Relaxed point defects in Y4PtS2 (Cmcm)

Each is one defect in a periodic cell, named by the atoms that it adds and removes. Nearby atoms may have rearranged, and its site needn't be the most stable one. Unless it was free, the lattice is the bulk crystal's, which may come from another functional.

One S vacancy (Pt10S19Y40, net moment 4.2 μB), relaxed in r2SCAN+rVV10:
69
Lattice="-9.5421 -6.3658 0 0 -12.7317 0 0 -25.4633 13.5764" pbc="T T T"
Y -7.671 -12.762 0.043
Y -3.815 -12.718 0.02
Y 0 -12.712 -0.001
Y -5.727 -6.352 0.02
Y -1.871 -6.396 0.043
S -5.72 -14.483 0.839
S -1.897 -14.487 0.837
S -7.645 -8.121 0.837
S -3.822 -8.117 0.839
Y -7.65 -16.286 1.69
Y -3.806 -16.306 1.679
Y -5.736 -9.94 1.679
Y -1.893 -9.92 1.69
Y 0 -3.611 1.68
Pt 0 -11.3 3.349
Pt -7.628 -24.086 3.407
Y -7.641 -19.765 3.392
Y -3.836 -19.785 3.392
Pt -5.736 -17.682 3.352
Pt -1.914 -17.72 3.407
Y -5.706 -13.419 3.392
Y -1.901 -13.399 3.392
Pt -3.806 -11.316 3.352
Y 0 -7.037 3.366
Y -5.724 -22.694 5.093
Y -1.906 -22.688 5.098
Y -7.636 -16.323 5.098
Y -3.818 -16.328 5.093
Y 0 -16.321 5.099
S -7.634 -20.86 5.95
S 0 -20.867 5.949
S -1.909 -14.494 5.95
S -5.722 -27.23 5.954
S -3.82 -20.864 5.954
Y -7.636 -25.462 6.759
Y -3.816 -25.473 6.808
Y 0 -25.475 6.819
Y -5.727 -19.107 6.808
Y -1.906 -19.096 6.759
S -7.634 -30.068 7.625
S -5.73 -23.708 7.622
S -1.908 -23.703 7.625
S -3.812 -17.343 7.622
S 0 -17.346 7.624
Y -5.724 -28.244 8.482
Y -1.905 -28.243 8.478
Y -7.637 -21.878 8.478
Y -3.818 -21.878 8.482
Y 0 -21.877 8.49
Pt -5.728 -33.224 10.172
Y 0 -31.159 10.189
Y -7.628 -31.137 10.193
Y -3.814 -31.148 10.187
Pt -7.627 -26.873 10.196
Pt -3.814 -26.858 10.172
Pt 0 -26.845 10.177
Y -5.728 -24.782 10.187
Y -1.914 -24.772 10.193
Pt -1.916 -20.507 10.196
Y -7.639 -34.606 11.892
Y -3.831 -34.614 11.901
Y 0 -34.573 11.905
Y -5.711 -28.248 11.901
Y -1.903 -28.24 11.892
S -1.911 -36.419 12.748
S -7.631 -30.053 12.748
S 0 -30.078 12.737
S -5.753 -36.457 12.752
S -3.789 -30.091 12.752
